Relaxed structures: Fm-3m Pd(100) on Cmcm InVO4(011)

8 cells of Pd(100) on 1 of InVO4(011), with [011] along [100]; the film is strained by +4.3% and −2.6% in the plane and −1.2% along its normal. The learned potential PET-MAD placed the film on the substrate, for up to three pairs of terminations. DFT then relaxed up to 6 Å on each side of the interface, with the rest of the substrate held and the rest of the film rigid, and the same atoms of each slab alone.

The interface (In14O56Pd48V14), relaxed in r2SCAN+rVV10:
132
Lattice="5.7511 0 0 0 10.7321 0 0 0 43.2" pbc="T T F"
O 5.748 5.44 6.985
O 0.003 0.245 7.067
O 1.383 2.78 7.159
O 4.359 2.771 7.158
V 5.75 1.93 7.654
In 2.875 3.681 8.257
In 0.002 9.443 8.317
V 5.749 5.78 8.525
O 5.745 7.505 8.705
O 1.517 5.099 9.234
O 4.231 5.096 9.236
O 5.748 1.923 9.333
O 2.875 2.272 9.842
O 2.875 7.787 9.788
O 1.41 10.138 9.751
O 4.34 10.137 9.75
V 2.875 9.35 10.337
In 2.874 5.903 10.762
In 5.75 0.582 10.926
V 2.874 2.469 11.478
O 2.874 4.084 11.855
O 2.877 9.427 11.989
O 1.405 1.71 12.107
O 4.345 1.712 12.107
O 1.481 6.748 12.269
O 4.269 6.746 12.268
O 0.001 4.409 12.418
O 0.001 9.783 12.416
V 0 5.993 12.902
In 0 2.563 13.488
In 2.876 7.929 13.488
V 0 9.865 14.073
O 0 0.725 14.568
O 0 6.094 14.566
O 1.476 9.095 14.677
O 4.275 9.095 14.677
O 1.4 3.44 14.903
O 4.351 3.44 14.903
O 2.876 1.078 15.012
O 2.876 6.441 15.015
V 2.876 2.669 15.507
In 0 4.605 16.093
In 2.876 9.971 16.093
V 2.876 6.541 16.678
O 2.876 2.77 17.171
O 2.876 8.133 17.174
O 1.4 5.771 17.283
O 4.351 5.771 17.283
O 1.476 0.116 17.509
O 4.275 0.116 17.509
O 0 3.117 17.62
O 0 8.486 17.618
V 0 10.078 18.113
In 2.876 1.282 18.698
In 0 6.648 18.698
V 0 3.218 19.284
O 0 4.802 19.77
O 0.001 10.235 19.765
O 1.474 2.438 19.87
O 4.278 2.438 19.87
O 1.393 7.597 20.061
O 4.359 7.597 20.062
O 2.876 5.221 20.295
O 2.877 10.591 20.334
V 2.876 6.85 20.651
In 2.877 3.275 21.258
In 0.001 8.834 21.326
V 2.878 10.658 22.006
O 2.874 7.058 22.307
O 2.877 1.522 22.473
O 0.001 7.197 22.637
O 1.39 9.911 22.622
O 4.365 9.91 22.623
O 1.476 4.117 22.663
O 4.275 4.118 22.668
O 0.001 1.785 22.931
V 0.001 3.38 23.352
In 2.874 5.4 23.578
In 0.004 0.046 24.233
V 5.75 7.102 24.294
O 1.376 6.154 24.759
O 4.356 6.179 24.76
O 0.005 3.495 25.027
O 0.013 8.675 25.035
Pd 1.453 0.672 26.51
Pd 4.316 0.672 26.511
Pd 1.511 3.344 26.577
Pd 4.256 3.344 26.578
Pd 1.523 8.753 26.652
Pd 4.252 8.754 26.654
Pd 1.504 6.038 26.813
Pd 4.277 6.036 26.815
Pd 0.01 2.01 28.52
Pd 2.885 2.009 28.505
Pd 0.011 10.094 28.545
Pd 0.011 4.674 28.619
Pd 2.886 4.663 28.637
Pd 0.012 7.413 28.637
Pd 2.886 10.091 28.552
Pd 2.886 7.42 28.663
Pd 1.451 0.688 30.474
Pd 4.322 0.688 30.474
Pd 1.446 3.344 30.499
Pd 4.325 3.344 30.498
Pd 1.448 6.043 30.516
Pd 4.325 6.043 30.515
Pd 1.446 8.753 30.51
Pd 4.327 8.753 30.509
Pd 0.011 2.025 32.408
Pd 2.886 2.025 32.408
Pd 0.011 4.708 32.408
Pd 2.886 4.708 32.408
Pd 0.011 7.391 32.408
Pd 2.886 7.391 32.408
Pd 0.011 10.074 32.408
Pd 2.886 10.074 32.408
Pd 1.449 0.682 34.313
Pd 4.324 0.682 34.313
Pd 1.449 3.365 34.313
Pd 4.324 3.365 34.313
Pd 1.449 6.048 34.313
Pd 4.324 6.048 34.313
Pd 1.449 8.731 34.313
Pd 4.324 8.731 34.313
Pd 0.012 2.024 36.206
Pd 2.888 2.024 36.206
Pd 0.012 4.707 36.206
Pd 2.888 4.707 36.206
Pd 0.012 7.39 36.206
Pd 2.888 7.39 36.206
Pd 0.012 10.073 36.206
Pd 2.888 10.073 36.206

The strained slab of Fm-3m Pd(100) alone (Pd48), relaxed in r2SCAN+rVV10:
48
Lattice="5.7511 0 0 0 10.7321 0 0 0 23.04" pbc="T T F"
Pd 1.453 0.687 6.769
Pd 4.329 0.687 6.77
Pd 1.456 3.371 6.769
Pd 4.328 3.369 6.77
Pd 1.454 6.053 6.77
Pd 4.329 6.052 6.77
Pd 1.454 8.736 6.77
Pd 4.335 8.737 6.77
Pd 0.016 2.028 8.663
Pd 2.89 2.027 8.664
Pd 0.014 4.71 8.663
Pd 2.89 4.711 8.666
Pd 0.014 7.393 8.664
Pd 2.891 7.394 8.663
Pd 0.015 10.077 8.665
Pd 2.89 10.077 8.663
Pd 1.452 0.685 10.57
Pd 4.327 0.685 10.568
Pd 1.452 3.368 10.57
Pd 4.328 3.368 10.569
Pd 1.451 6.051 10.569
Pd 4.327 6.051 10.569
Pd 1.452 8.734 10.569
Pd 4.327 8.734 10.569
Pd 0.014 2.026 12.473
Pd 2.89 2.026 12.473
Pd 0.014 4.71 12.473
Pd 2.89 4.71 12.473
Pd 0.014 7.393 12.473
Pd 2.89 7.393 12.473
Pd 0.014 10.075 12.473
Pd 2.89 10.075 12.473
Pd 1.452 0.684 14.378
Pd 4.327 0.684 14.378
Pd 1.452 3.367 14.378
Pd 4.327 3.367 14.378
Pd 1.452 6.05 14.378
Pd 4.327 6.05 14.378
Pd 1.452 8.733 14.378
Pd 4.327 8.733 14.378
Pd 0.015 2.026 16.271
Pd 2.891 2.026 16.271
Pd 0.015 4.709 16.271
Pd 2.891 4.709 16.271
Pd 0.015 7.392 16.271
Pd 2.891 7.392 16.271
Pd 0.015 10.075 16.271
Pd 2.891 10.075 16.271
